Relaxed point defects in BaMg5As4 (P-3m1)

Each is one defect in a periodic cell, named by the atoms that it adds and removes. Nearby atoms may have rearranged, and its site needn't be the most stable one. Unless it was free, the lattice is the bulk crystal's, which may come from another functional.

Mg in place of one As atom (As27Ba7Mg36, charge +3), relaxed in r2SCAN:
70
Lattice="-8.7464 -7.5746 0 -10.933 3.7873 0 0 0 -14.4978" pbc="T T T"
As -13.154 -2.518 -12.37
As -4.339 -2.504 -12.387
As -10.918 1.23 -12.369
As -10.916 -6.298 -12.274
As -17.511 -2.524 -12.27
As -8.741 -2.544 -12.254
As -6.553 1.256 -12.343
Mg -8.744 -5.054 -11.576
Mg -13.128 -5.035 -11.56
Mg -10.963 -1.297 -11.564
Mg -6.525 -1.271 -11.563
Mg -2.14 -1.268 -11.571
Mg -15.325 -1.226 -11.574
Mg -8.743 2.497 -11.56
Mg -13.184 -2.489 -9.718
Mg -4.301 -2.491 -9.733
Mg -10.922 1.207 -9.718
Mg -6.541 1.253 -9.661
Mg -10.99 -6.345 -9.61
Mg -17.425 -2.563 -9.612
Mg -8.739 -2.42 -9.595
As -13.122 -5.019 -8.834
As -10.984 -1.277 -8.818
As -6.487 -1.261 -8.839
As -2.138 -1.265 -8.822
As -15.317 -1.196 -8.825
As -8.727 2.496 -8.831
Mg -8.749 -5.066 -7.52
Mg -15.295 -3.834 -7.261
Mg -11.432 -3.523 -7.273
Mg -6.082 -3.465 -7.288
Mg -4.383 0.007 -7.265
Mg -10.877 3.221 -7.264
Mg -13.125 0.011 -7.236
Mg -8.723 0.038 -7.237
As -8.734 -2.658 -5.872
As -10.84 -6.24 -5.843
As -17.63 -2.493 -5.844
As -13.236 -2.511 -5.677
As -4.295 -2.468 -5.67
As -10.907 1.149 -5.675
As -6.566 1.248 -5.738
Mg -13.128 -5.067 -4.904
Mg -10.943 -1.365 -4.898
Mg -6.558 -1.271 -4.904
Mg -15.394 -1.234 -4.899
Mg -2.11 -1.228 -4.894
Mg -8.742 2.512 -4.894
Mg -8.754 -5.054 -4.665
Mg -10.931 -6.295 -2.952
Mg -13.155 -2.528 -2.98
Mg -4.35 -2.506 -2.977
Mg -10.915 1.229 -2.976
Mg -6.56 1.258 -3.002
Mg -17.519 -2.536 -2.95
Mg -8.73 -2.539 -2.947
As -13.118 -5.058 -2.222
As -15.34 -1.263 -2.224
As -10.924 -1.301 -2.228
As -6.559 -1.271 -2.222
As -2.158 -1.244 -2.223
As -8.745 2.522 -2.217
As -8.749 -5.051 -2.099
Ba -13.109 -0.01 -0.053
Ba -15.323 -3.793 -0.026
Ba -10.954 -3.78 0
Ba -6.546 -3.783 0.001
Ba -8.744 -0.015 -0.02
Ba -4.362 0.012 -0.026
Ba -10.919 3.762 -0.003

Mg in place of one As atom (As27Ba7Mg36, charge +5), loosely relaxed in r2SCAN:
70
Lattice="-8.7464 -7.5746 0 -10.933 3.7873 0 0 0 -14.4978" pbc="T T T"
Ba -13.095 0.034 -14.381
Ba -8.748 -0.005 -14.377
Ba -4.365 0.053 -14.361
Ba -15.334 -3.747 -14.349
Ba -11.008 -3.728 -14.29
Ba -6.488 -3.697 -14.296
Ba -10.928 3.734 -14.264
As -13.138 -2.479 -12.266
As -8.751 -2.499 -12.26
As -4.353 -2.48 -12.278
As -10.915 1.304 -12.254
As -6.545 1.31 -12.255
As -10.906 -6.267 -12.225
As -17.512 -2.481 -12.24
Mg -15.327 -1.217 -11.464
Mg -10.939 -1.224 -11.475
Mg -6.556 -1.215 -11.483
Mg -13.104 -5.016 -11.448
Mg -8.734 -5 -11.436
Mg -2.17 -1.216 -11.446
Mg -8.721 2.558 -11.446
Mg -13.145 -2.464 -9.615
Mg -8.752 -2.454 -9.571
Mg -4.336 -2.462 -9.615
Mg -10.915 1.307 -9.583
Mg -6.526 1.321 -9.579
Mg -10.907 -6.255 -9.511
Mg -17.479 -2.495 -9.537
As -10.95 -1.185 -8.765
As -6.537 -1.196 -8.802
As -13.084 -4.99 -8.722
As -15.311 -1.216 -8.738
As -2.173 -1.218 -8.712
As -8.709 2.553 -8.707
As -8.704 -4.975 -8.642
Mg -6.387 -3.552 -7.47
Mg -11.167 -3.505 -7.369
Mg -10.896 3.597 -7.374
Mg -15.226 -3.806 -7.289
Mg -13.166 -0.019 -7.344
Mg -8.686 -0.021 -7.307
Mg -4.429 -0.001 -7.293
Mg -8.76 -4.892 -5.912
As -13.204 -2.474 -5.682
As -4.463 -2.534 -5.722
As -8.8 -2.359 -5.692
As -6.444 1.246 -5.69
As -10.936 1.328 -5.613
As -10.853 -6.355 -5.528
As -17.626 -2.601 -5.511
Mg -2.319 -1.41 -5.041
Mg -8.601 2.354 -4.995
Mg -13.122 -4.951 -4.905
Mg -11.042 -1.251 -4.908
Mg -15.353 -1.194 -4.929
Mg -6.539 -1.229 -4.891
Mg -8.762 -7.566 -4.079
Mg -8.751 -2.121 -3.107
Mg -11.461 -6.5 -3.026
Mg -17.001 -2.715 -3.011
Mg -13.167 -2.483 -2.954
Mg -4.393 -2.466 -2.983
Mg -6.543 1.276 -2.951
Mg -10.915 1.088 -2.918
As -2.058 -1.215 -2.21
As -8.853 2.558 -2.18
As -13.191 -4.97 -2.088
As -10.955 -1.351 -2.107
As -6.551 -1.252 -2.12
As -15.283 -1.152 -2.11

Mg in place of one As atom (As27Ba7Mg36, charge -1), relaxed in r2SCAN:
70
Lattice="-8.7464 -7.5746 0 -10.933 3.7873 0 0 0 -14.4978" pbc="T T T"
Ba -8.761 -7.558 -14.478
Ba -15.326 -3.771 -14.469
Ba -10.91 -3.794 -14.476
Ba -6.576 -3.802 -14.472
Ba -8.737 -0.025 -14.463
Ba -4.365 0.008 -14.481
As -13.119 -2.512 -12.362
As -4.394 -2.546 -12.354
As -10.947 1.271 -12.351
As -6.559 1.268 -12.351
As -10.933 -6.302 -12.257
As -8.755 -2.56 -12.238
As -17.552 -2.52 -12.207
Mg -13.122 -5.044 -11.515
Mg -15.335 -1.299 -11.508
Mg -10.914 -1.258 -11.518
Mg -6.573 -1.263 -11.512
Mg -2.22 -1.254 -11.518
Mg -8.751 2.52 -11.504
Mg -8.791 -5.049 -11.314
Mg -4.379 -2.568 -9.677
Mg -13.091 -2.492 -9.683
Mg -10.978 1.283 -9.671
Mg -6.552 1.279 -9.642
Mg -10.931 -6.294 -9.448
Mg -17.547 -2.524 -9.392
Mg -8.736 -2.546 -9.427
As -13.208 -4.993 -8.821
As -15.218 -1.301 -8.818
As -2.266 -1.331 -8.821
As -10.956 -1.162 -8.82
As -6.478 -1.183 -8.828
As -8.735 2.412 -8.817
Mg -8.767 -5.039 -8.037
Mg -11.243 -3.562 -7.394
Mg -6.287 -3.64 -7.416
Mg -13.139 -0.01 -7.354
Mg -10.899 3.457 -7.399
Mg -15.306 -3.818 -7.268
Mg -8.719 0.034 -7.296
Mg -4.427 -0.009 -7.331
As -10.86 -6.26 -5.79
As -17.464 -2.573 -5.696
As -13.142 -2.513 -5.673
As -8.765 -2.532 -5.742
As -4.362 -2.521 -5.689
As -10.924 1.244 -5.679
As -6.547 1.245 -5.684
Mg -13.093 -5.061 -4.921
Mg -8.679 -5.05 -4.871
Mg -15.327 -1.271 -4.897
Mg -10.929 -1.276 -4.901
Mg -6.576 -1.284 -4.91
Mg -2.168 -1.228 -4.946
Mg -8.729 2.508 -4.872
Mg -10.905 -6.286 -3.013
Mg -17.464 -2.551 -2.98
Mg -13.113 -2.531 -2.969
Mg -8.75 -2.513 -3.001
Mg -4.374 -2.521 -2.984
Mg -10.935 1.277 -2.973
Mg -6.549 1.26 -2.974
As -13.106 -5.059 -2.176
As -8.721 -5.044 -2.181
As -15.297 -1.261 -2.165
As -10.929 -1.259 -2.173
As -6.558 -1.267 -2.172
As -2.193 -1.238 -2.205
As -8.745 2.51 -2.137
Ba -13.11 0.015 -0.011

Mg in place of one As atom (As27Ba7Mg36, charge -3), relaxed in r2SCAN:
70
Lattice="-8.7464 -7.5746 0 -10.933 3.7873 0 0 0 -14.4978" pbc="T T T"
Ba -6.467 -3.753 -14.489
As -6.557 1.262 -12.352
As -10.951 -6.32 -12.279
As -17.491 -2.542 -12.278
As -13.16 -2.516 -12.303
As -8.745 -2.52 -12.259
As -4.348 -2.502 -12.289
As -10.922 1.212 -12.282
Mg -8.755 -5.058 -11.595
Mg -13.125 -5.044 -11.553
Mg -15.324 -1.251 -11.525
Mg -10.942 -1.296 -11.521
Mg -6.547 -1.26 -11.539
Mg -2.154 -1.265 -11.524
Mg -8.743 2.505 -11.542
Mg -10.945 -6.305 -9.618
Mg -17.5 -2.53 -9.622
Mg -13.152 -2.508 -9.623
Mg -8.733 -2.517 -9.602
Mg -4.349 -2.5 -9.605
Mg -10.92 1.238 -9.604
Mg -6.554 1.272 -9.639
As -8.747 -5.051 -8.811
As -13.135 -5.024 -8.821
As -10.949 -1.285 -8.791
As -2.151 -1.262 -8.797
As -15.321 -1.238 -8.796
As -6.529 -1.24 -8.812
As -8.733 2.515 -8.808
Mg -15.332 -3.791 -7.264
Mg -10.925 -3.79 -7.271
Mg -4.381 0.026 -7.252
Mg -8.759 -7.546 -7.241
Mg -6.589 -3.813 -7.235
Mg -13.126 -0.015 -7.246
Mg -8.728 -0.019 -7.238
As -11.009 -6.339 -5.766
As -8.738 -2.495 -5.75
As -17.525 -2.551 -5.707
As -4.383 -2.564 -5.733
As -13.13 -2.519 -5.732
As -10.944 1.261 -5.737
As -6.567 1.256 -5.741
Mg -13.141 -5.036 -4.908
Mg -15.339 -1.301 -4.889
Mg -10.92 -1.267 -4.905
Mg -6.543 -1.272 -4.896
Mg -2.206 -1.275 -4.92
Mg -8.748 2.494 -4.895
Mg -8.808 -5.046 -4.778
Mg -11.004 -6.334 -2.98
Mg -4.354 -2.565 -3.004
Mg -13.102 -2.495 -3.002
Mg -6.542 1.249 -3.01
Mg -10.947 1.264 -3.004
Mg -17.457 -2.629 -2.895
Mg -8.727 -2.452 -2.929
As -13.19 -4.995 -2.24
As -15.253 -1.275 -2.214
As -2.199 -1.317 -2.249
As -10.956 -1.205 -2.239
As -6.45 -1.225 -2.238
As -8.727 2.392 -2.218
Mg -8.749 -5.047 -1.877
Ba -15.363 -3.76 -0.047
Ba -11.019 -3.711 -0.045
Ba -8.736 -0.096 -0.038
Ba -13.113 0.02 -0.03
Ba -4.285 0.041 -0.043
Ba -10.918 3.662 -0.036

Mg in place of one As atom (As27Ba7Mg36, charge +2, atomic moments summing to 0.3 μB), relaxed in r2SCAN:
70
Lattice="-8.7464 -7.5746 0 -10.933 3.7873 0 0 0 -14.4978" pbc="T T T"
Ba -6.568 -3.792 -14.495
As -13.163 -2.526 -12.361
As -4.364 -2.53 -12.377
As -10.927 1.235 -12.374
As -10.913 -6.311 -12.266
As -17.534 -2.551 -12.261
As -8.762 -2.549 -12.256
As -6.539 1.237 -12.349
Mg -15.36 -1.263 -11.554
Mg -10.972 -1.296 -11.55
Mg -2.171 -1.284 -11.556
Mg -8.728 2.465 -11.552
Mg -8.751 -5.052 -11.535
Mg -13.119 -5.045 -11.545
Mg -6.556 -1.294 -11.545
Mg -13.202 -2.495 -9.695
Mg -4.338 -2.538 -9.711
Mg -10.937 1.212 -9.717
Mg -6.516 1.216 -9.657
Mg -10.943 -6.355 -9.579
Mg -17.534 -2.643 -9.565
Mg -8.81 -2.51 -9.538
As -13.112 -5.036 -8.831
As -15.383 -1.251 -8.82
As -6.517 -1.296 -8.831
As -2.179 -1.303 -8.826
As -11.026 -1.241 -8.82
As -8.702 2.398 -8.839
Mg -8.77 -5.118 -7.661
Mg -10.851 3.28 -7.36
Mg -15.307 -3.808 -7.271
Mg -11.351 -3.527 -7.307
Mg -13.107 0.025 -7.256
Mg -8.703 0.025 -7.262
Mg -4.382 0.007 -7.281
Mg -6.126 -3.494 -7.233
As -10.848 -6.218 -5.847
As -8.702 -2.603 -5.813
As -17.571 -2.457 -5.806
As -13.191 -2.491 -5.689
As -4.292 -2.456 -5.665
As -10.898 1.198 -5.691
As -6.557 1.272 -5.733
Mg -13.116 -5.043 -4.922
Mg -10.915 -1.322 -4.906
Mg -15.352 -1.227 -4.89
Mg -6.548 -1.243 -4.89
Mg -2.1 -1.201 -4.919
Mg -8.736 2.544 -4.907
Mg -8.739 -5.034 -4.716
Mg -10.921 -6.273 -2.974
Mg -17.501 -2.515 -2.966
Mg -13.131 -2.513 -2.985
Mg -8.719 -2.517 -2.964
Mg -4.341 -2.494 -2.975
Mg -10.913 1.256 -2.987
Mg -6.555 1.276 -3.002
As -13.112 -5.045 -2.22
As -15.321 -1.252 -2.206
As -10.914 -1.273 -2.222
As -6.545 -1.253 -2.2
As -2.157 -1.224 -2.228
As -8.737 2.536 -2.214
As -8.741 -5.036 -2.122
Ba -13.115 -0.009 -0.051
Ba -19.669 -3.79 -0.02
Ba -15.321 -3.796 -0.016
Ba -10.941 -3.767 -0.004
Ba -8.738 -0.011 -0.015
Ba -4.357 0.002 -0.015

Mg in place of one As atom (As27Ba7Mg36, charge +4, atomic moments summing to 0.2 μB), loosely relaxed in r2SCAN:
70
Lattice="-8.7464 -7.5746 0 -10.933 3.7873 0 0 0 -14.4978" pbc="T T T"
Ba -15.351 -3.744 -14.393
Ba -13.105 0.042 -14.406
Ba -8.736 0.015 -14.404
Ba -4.366 0.034 -14.395
Ba -10.975 -3.738 -14.328
Ba -6.515 -3.721 -14.337
Ba -10.92 3.779 -14.342
As -13.129 -2.482 -12.284
As -8.751 -2.494 -12.256
As -4.357 -2.483 -12.285
As -10.92 1.308 -12.275
As -6.545 1.308 -12.272
As -10.91 -6.268 -12.233
As -17.509 -2.482 -12.244
Mg -13.106 -5.015 -11.464
Mg -15.321 -1.222 -11.479
Mg -10.939 -1.218 -11.483
Mg -6.554 -1.215 -11.491
Mg -2.171 -1.216 -11.462
Mg -8.726 2.558 -11.466
Mg -8.735 -5.004 -11.439
Mg -13.14 -2.464 -9.625
Mg -8.752 -2.455 -9.567
Mg -4.337 -2.469 -9.621
Mg -10.92 1.305 -9.598
Mg -6.529 1.319 -9.59
Mg -10.912 -6.257 -9.517
Mg -17.478 -2.495 -9.542
As -10.953 -1.185 -8.762
As -6.534 -1.199 -8.802
As -13.092 -4.987 -8.735
As -8.709 -4.978 -8.656
As -15.305 -1.219 -8.748
As -2.174 -1.222 -8.724
As -8.715 2.548 -8.726
Mg -6.391 -3.564 -7.44
Mg -10.898 3.596 -7.362
Mg -15.227 -3.799 -7.279
Mg -11.16 -3.516 -7.35
Mg -13.17 -0.016 -7.319
Mg -8.691 0.001 -7.288
Mg -4.424 -0.009 -7.28
Mg -8.763 -4.914 -5.887
As -4.464 -2.555 -5.708
As -13.189 -2.496 -5.666
As -8.805 -2.382 -5.691
As -6.452 1.23 -5.69
As -10.869 -6.369 -5.558
As -10.931 1.342 -5.601
As -17.604 -2.599 -5.54
Mg -2.336 -1.393 -4.989
Mg -13.112 -4.995 -4.878
Mg -15.352 -1.235 -4.889
Mg -11.023 -1.242 -4.877
Mg -6.562 -1.249 -4.867
Mg -8.58 2.391 -4.947
Mg -8.759 -7.533 -4.064
Mg -8.757 -2.355 -3.065
Mg -11.201 -6.32 -2.952
Mg -4.398 -2.475 -2.968
Mg -17.272 -2.511 -2.927
Mg -13.165 -2.499 -2.942
Mg -10.905 1.115 -2.898
Mg -6.539 1.256 -2.949
As -2.086 -1.198 -2.225
As -8.816 2.583 -2.201
As -13.165 -4.994 -2.095
As -10.945 -1.345 -2.119
As -6.572 -1.274 -2.128
As -15.294 -1.163 -2.116

Mg in place of one As atom (As27Ba7Mg36, charge -2, atomic moments summing to 0.3 μB), relaxed in r2SCAN:
70
Lattice="-8.7464 -7.5746 0 -10.933 3.7873 0 0 0 -14.4978" pbc="T T T"
Ba -6.497 -3.762 -14.492
Ba -10.919 3.655 -14.492
As -10.947 -6.326 -12.275
As -17.494 -2.54 -12.279
As -13.15 -2.526 -12.313
As -8.744 -2.532 -12.286
As -4.349 -2.52 -12.305
As -10.917 1.214 -12.277
As -6.555 1.26 -12.348
Mg -8.756 -5.064 -11.567
Mg -13.122 -5.051 -11.543
Mg -15.32 -1.263 -11.522
Mg -10.94 -1.297 -11.519
Mg -6.543 -1.264 -11.543
Mg -2.158 -1.273 -11.518
Mg -8.736 2.506 -11.527
Mg -10.94 -6.31 -9.612
Mg -17.5 -2.528 -9.615
Mg -13.144 -2.513 -9.623
Mg -8.73 -2.52 -9.604
Mg -4.352 -2.51 -9.61
Mg -10.92 1.242 -9.594
Mg -6.549 1.267 -9.634
As -8.746 -5.051 -8.797
As -13.128 -5.03 -8.812
As -15.316 -1.25 -8.793
As -10.944 -1.284 -8.8
As -2.161 -1.265 -8.793
As -6.528 -1.247 -8.82
As -8.728 2.517 -8.798
Mg -15.325 -3.789 -7.269
Mg -10.944 -3.781 -7.288
Mg -4.376 0.022 -7.254
Mg -8.756 -7.548 -7.24
Mg -6.572 -3.805 -7.245
Mg -13.131 -0.008 -7.249
Mg -8.727 -0.003 -7.249
As -8.741 -2.463 -5.786
As -10.99 -6.32 -5.731
As -4.379 -2.553 -5.728
As -17.534 -2.531 -5.681
As -13.136 -2.515 -5.729
As -10.95 1.263 -5.736
As -6.575 1.26 -5.734
Mg -13.156 -5.03 -4.909
Mg -8.805 -4.992 -4.854
Mg -15.33 -1.286 -4.886
Mg -10.934 -1.26 -4.921
Mg -6.537 -1.267 -4.91
Mg -2.199 -1.271 -4.916
Mg -8.759 2.504 -4.895
Mg -11.062 -6.329 -2.964
Mg -4.359 -2.557 -2.999
Mg -13.089 -2.501 -3.001
Mg -8.735 -2.441 -3.028
Mg -6.567 1.24 -3.005
Mg -10.948 1.256 -3.009
Mg -17.393 -2.613 -2.891
As -13.214 -5 -2.228
As -15.224 -1.264 -2.196
As -2.197 -1.308 -2.241
As -10.925 -1.226 -2.225
As -6.488 -1.25 -2.224
As -8.741 2.406 -2.207
Mg -8.752 -5.1 -1.956
Ba -15.363 -3.757 -0.028
Ba -10.993 -3.744 -0.022
Ba -8.729 -0.063 -0.023
Ba -13.106 0.004 -0.019
Ba -4.3 0.025 -0.03

As in place of one Mg atom (As57Ba14Mg69, charge +3), relaxed in r2SCAN:
140
Lattice="0 -15.1492 0 -15.3062 3.7873 0 -6.5598 -3.7873 -14.4978" pbc="T T T"
Ba -13.13 -15.135 -14.479
Ba -15.298 -11.339 -14.481
Ba -10.94 -11.343 -14.477
Ba -17.471 -7.564 -14.476
Ba -13.107 -7.552 -14.481
Ba -8.741 -7.589 -14.476
Ba -19.663 -3.808 -14.471
Ba -15.291 -3.776 -14.477
As -15.368 -13.88 -12.291
As -10.966 -13.87 -12.304
As -8.713 -10.156 -12.284
As -17.471 -10.085 -12.304
As -13.103 -10.065 -12.3
As -19.692 -6.37 -12.284
As -15.293 -6.273 -12.296
As -10.879 -6.263 -12.287
As -6.544 -6.342 -12.298
As -17.506 -2.48 -12.288
As -13.057 -2.511 -12.288
As -6.565 -14.023 -12.179
As -19.796 -13.822 -12.182
As -8.624 -2.455 -12.179
As -6.556 -16.411 -11.463
Mg -13.162 -12.587 -11.493
Mg -6.548 -8.878 -11.482
Mg -15.28 -8.797 -11.495
Mg -10.899 -8.829 -11.487
Mg -17.501 -5.046 -11.487
Mg -13.091 -5.034 -11.486
Mg -15.289 -1.252 -11.485
Mg -10.944 -16.326 -11.427
Mg -8.831 -12.652 -11.424
Mg -17.479 -12.54 -11.429
Mg -19.599 -8.867 -11.425
Mg -8.669 -5.102 -11.425
Mg -19.725 -1.318 -11.426
Mg -15.302 -13.887 -9.565
Mg -10.995 -13.847 -9.567
Mg -17.422 -10.058 -9.574
Mg -13.103 -10.069 -9.59
Mg -8.741 -10.096 -9.561
Mg -4.353 -10.098 -9.561
Mg -6.544 -6.374 -9.562
Mg -15.29 -6.284 -9.585
Mg -10.928 -6.31 -9.562
Mg -17.468 -2.527 -9.563
Mg -13.116 -2.525 -9.561
Mg -6.556 -13.781 -9.366
Mg -8.828 -2.572 -9.36
Mg -4.275 -2.573 -9.365
As -6.549 -16.407 -8.983
As -13.143 -12.589 -8.764
As -6.545 -8.866 -8.755
As -15.269 -8.799 -8.762
As -10.917 -8.827 -8.766
As -17.477 -5.043 -8.766
As -13.102 -5.039 -8.762
As -15.292 -1.256 -8.765
As -17.447 -12.577 -8.743
As -8.795 -12.611 -8.741
As -4.31 -12.613 -8.739
As -8.716 -5.096 -8.742
As -4.367 -5.097 -8.742
As -10.963 -1.216 -8.743
Mg -8.974 -15.017 -7.156
Mg -4.138 -15.017 -7.167
Mg -15.252 -11.328 -7.228
Mg -10.97 -11.316 -7.215
Mg -6.558 -11.253 -7.158
Mg -13.119 -7.559 -7.227
Mg -8.764 -7.611 -7.204
Mg -4.343 -7.614 -7.203
Mg -17.436 -7.528 -7.217
Mg -6.555 -4.039 -7.152
Mg -15.299 -3.792 -7.208
Mg -11.033 -3.843 -7.153
Mg -17.395 -0.067 -7.155
Mg -13.163 0.004 -7.2
As -6.57 -13.883 -5.769
As -8.734 -2.512 -5.772
As -4.386 -2.516 -5.775
As -10.971 -13.872 -5.657
As -17.463 -10.086 -5.653
As -13.125 -10.1 -5.67
As -8.755 -10.081 -5.673
As -4.376 -10.086 -5.673
As -15.316 -6.313 -5.669
As -10.949 -6.312 -5.674
As -6.562 -6.334 -5.659
As -17.484 -2.531 -5.672
As -13.122 -2.544 -5.67
As -15.304 1.232 -5.668
Mg -17.476 -12.634 -4.887
Mg -13.145 -12.617 -4.859
Mg -8.764 -12.6 -4.882
Mg -4.369 -12.607 -4.887
Mg -15.287 -8.823 -4.858
Mg -10.945 -8.829 -4.862
Mg -4.361 -5.054 -4.877
Mg -17.49 -5.049 -4.857
Mg -8.757 -5.048 -4.877
Mg -10.941 -1.27 -4.876
Mg -6.556 -1.249 -4.925
Mg -6.563 -8.834 -4.842
Mg -13.136 -5.064 -4.848
Mg -15.292 -1.293 -4.839
Mg -6.569 -13.883 -2.996
Mg -2.19 -13.891 -2.958
Mg -13.119 -10.103 -2.953
Mg -8.744 -10.082 -2.956
Mg -4.385 -10.086 -2.957
Mg -15.313 -6.313 -2.951
Mg -10.924 -6.3 -2.957
Mg -6.557 -6.295 -2.95
Mg -2.188 -6.309 -2.953
Mg -8.724 -2.508 -2.99
Mg -4.383 -2.517 -2.998
Mg -15.305 1.232 -2.953
Mg -10.933 1.256 -2.955
Mg -13.1 -2.535 -2.95
As -8.748 -12.614 -2.171
As -4.387 -12.621 -2.174
As -10.935 -8.829 -2.15
As -8.74 -5.024 -2.174
As -4.367 -5.028 -2.175
As -10.912 -1.265 -2.171
As -2.188 -1.275 -2.173
As -6.547 -1.242 -2.191
As -13.125 -12.633 -2.147
As -15.31 -8.841 -2.128
As -6.561 -8.823 -2.147
As -2.191 -8.836 -2.145
As -13.118 -5.057 -2.14
As -15.295 -1.286 -2.131
Ba -10.916 -11.366 -0.036
Ba -2.227 -11.346 -0.042
Ba -13.086 -7.558 -0.035
Ba -15.3 -3.786 -0.026
Ba -4.387 -0.004 -0.045
Ba -15.309 3.742 -0.039

One interstitial Mg atom (As56Ba14Mg71, charge +2), relaxed in r2SCAN:
141
Lattice="0 -15.1492 0 -15.3062 3.7873 0 -6.5598 -3.7873 -14.4978" pbc="T T T"
Ba -17.48 -15.148 -14.492
Ba -13.123 -15.144 -14.48
Ba -8.751 -15.137 -14.492
Ba -19.678 -11.351 -14.493
Ba -15.306 -11.359 -14.485
Ba -10.929 -11.357 -14.484
Ba -17.496 -7.573 -14.485
Ba -19.671 -3.795 -14.493
As -15.317 -13.882 -12.298
As -10.925 -13.892 -12.299
As -6.559 -13.807 -12.319
As -17.498 -10.107 -12.298
As -13.119 -10.104 -12.296
As -8.74 -10.079 -12.296
As -19.681 -6.293 -12.294
As -15.305 -6.319 -12.292
As -10.998 -6.347 -12.318
As -17.418 -2.562 -12.32
As -13.098 -2.521 -12.296
As -19.751 -13.927 -12.2
As -6.556 -6.225 -12.2
As -8.67 -2.564 -12.2
Mg -10.943 -16.397 -11.47
Mg -6.557 -16.218 -11.535
Mg -17.474 -12.611 -11.469
Mg -13.12 -12.62 -11.494
Mg -8.756 -12.606 -11.493
Mg -10.936 -8.853 -11.489
Mg -6.557 -8.853 -11.47
Mg -19.664 -8.821 -11.492
Mg -15.299 -8.839 -11.489
Mg -17.483 -5.067 -11.489
Mg -8.909 -5.142 -11.536
Mg -13.136 -5.041 -11.487
Mg -19.507 -1.356 -11.536
Mg -15.282 -1.248 -11.493
Mg -6.555 -3.785 -10.616
Mg -15.272 -13.885 -9.585
Mg -10.937 -13.854 -9.587
Mg -6.553 -13.863 -9.564
Mg -17.473 -10.069 -9.584
Mg -13.116 -10.092 -9.581
Mg -8.761 -10.116 -9.581
Mg -4.345 -10.117 -9.58
Mg -15.299 -6.311 -9.574
Mg -10.948 -6.32 -9.557
Mg -17.47 -2.534 -9.56
Mg -13.142 -2.527 -9.58
Mg -19.521 -13.794 -9.452
Mg -6.553 -6.486 -9.451
Mg -8.894 -2.432 -9.45
As -6.552 -16.482 -8.844
As -13.107 -12.607 -8.764
As -8.741 -12.635 -8.766
As -4.36 -12.636 -8.766
As -15.292 -8.822 -8.762
As -10.921 -8.831 -8.764
As -17.488 -5.043 -8.763
As -13.108 -5.039 -8.764
As -8.671 -5.006 -8.846
As -4.431 -5.008 -8.846
As -15.314 -1.252 -8.765
As -17.401 -12.571 -8.737
As -6.551 -8.932 -8.74
As -11.013 -1.207 -8.738
Mg -8.816 -15.078 -7.165
Mg -4.307 -15.079 -7.169
Mg -10.943 -11.364 -7.211
Mg -6.558 -11.382 -7.214
Mg -15.267 -11.331 -7.224
Mg -8.777 -7.667 -7.159
Mg -4.344 -7.665 -7.16
Mg -17.477 -7.577 -7.206
Mg -13.138 -7.58 -7.222
Mg -15.3 -3.796 -7.21
Mg -11.03 -3.764 -7.16
Mg -17.408 0.018 -7.168
Mg -13.141 0.03 -7.211
Mg -6.564 -3.792 -7.144
As -10.943 -13.88 -5.668
As -6.567 -13.892 -5.709
As -17.498 -10.091 -5.67
As -13.132 -10.101 -5.68
As -8.762 -10.105 -5.672
As -4.375 -10.104 -5.672
As -15.314 -6.316 -5.68
As -10.936 -6.313 -5.714
As -6.567 -6.321 -5.716
As -17.507 -2.524 -5.709
As -13.134 -2.533 -5.671
As -8.762 -2.521 -5.716
As -4.37 -2.523 -5.717
As -15.301 1.257 -5.672
Mg -17.484 -12.617 -4.873
Mg -13.122 -12.617 -4.861
Mg -8.754 -12.618 -4.858
Mg -4.377 -12.618 -4.86
Mg -15.309 -8.833 -4.864
Mg -10.95 -8.841 -4.866
Mg -6.566 -8.848 -4.862
Mg -17.489 -5.055 -4.862
Mg -13.131 -5.061 -4.863
Mg -8.756 -5.053 -4.883
Mg -4.377 -5.052 -4.882
Mg -15.309 -1.268 -4.864
Mg -10.95 -1.257 -4.864
Mg -6.563 -1.262 -4.887
Mg -6.563 -13.892 -2.965
Mg -2.196 -13.883 -2.957
Mg -13.125 -10.097 -2.959
Mg -8.751 -10.093 -2.953
Mg -4.377 -10.091 -2.953
Mg -15.309 -6.309 -2.955
Mg -10.93 -6.308 -2.968
Mg -6.565 -6.313 -2.974
Mg -2.198 -6.31 -2.967
Mg -13.12 -2.533 -2.954
Mg -8.75 -2.528 -2.976
Mg -4.374 -2.528 -2.977
Mg -15.306 1.257 -2.959
Mg -10.928 1.262 -2.951
As -13.119 -12.624 -2.15
As -8.742 -12.622 -2.157
As -4.381 -12.621 -2.154
As -10.94 -8.832 -2.157
As -6.563 -8.831 -2.159
As -2.187 -8.831 -2.157
As -13.118 -5.056 -2.157
As -8.749 -5.05 -2.178
As -4.378 -5.048 -2.174
As -15.311 -1.262 -2.16
As -10.932 -1.265 -2.159
As -6.557 -1.268 -2.18
As -2.19 -1.264 -2.161
As -15.312 -8.834 -2.15
Ba -15.308 -11.362 -0.018
Ba 0.002 -7.554 0.001
Ba -6.578 -3.799 -0.007
Ba -2.196 -3.794 0.001
Ba -8.721 -0.01 -0.002
Ba -4.383 -0.001 0
